Relaxed structures from a DFT study of gaseous Mg(vinyl)Cl; name: chloro(vinyl)magnesium

They can include metastable forms and fragments. An ion may have rearranged or come apart. Learned potentials proposed many of the starting structures.

The neutral form of Mg(vinyl)Cl (2 C, 1 Cl, 3 H and 1 Mg atoms, singlet), relaxed in ωB97X-D3(BJ):
7
pbc="F F F"
Mg 0.903 -0.401 1.391
C -0.755 0.05 -1.037
C 0.083 0.64 -0.178
H -1.206 0.577 -1.879
H -1.045 -0.997 -0.956
H 0.282 1.693 -0.385
Cl 1.738 -1.562 3.044

The cation of Mg(vinyl)Cl (2 C, 1 Cl, 3 H and 1 Mg atoms, charge +1, doublet), relaxed in ωB97X-D3(BJ):
7
pbc="F F F"
Mg 1.142 -0.419 1.129
C -0.94 0.094 -0.758
C -0.149 0.914 -0.092
H -0.944 0.099 -1.855
H -1.596 -0.637 -0.281
H 0.295 1.882 -0.33
Cl 2.192 -1.933 2.187

The anion of Mg(vinyl)Cl (2 C, 1 Cl, 3 H and 1 Mg atoms, charge -1, doublet), relaxed in ωB97X-D3(BJ):
7
pbc="F F F"
Mg -1.136 -0.204 1.512
C 1.311 0.154 -0.388
C -0.018 0.017 -0.3
H 1.853 0.265 -1.334
H 1.947 0.163 0.5
H -0.521 0.026 -1.278
Cl -3.436 -0.421 1.289
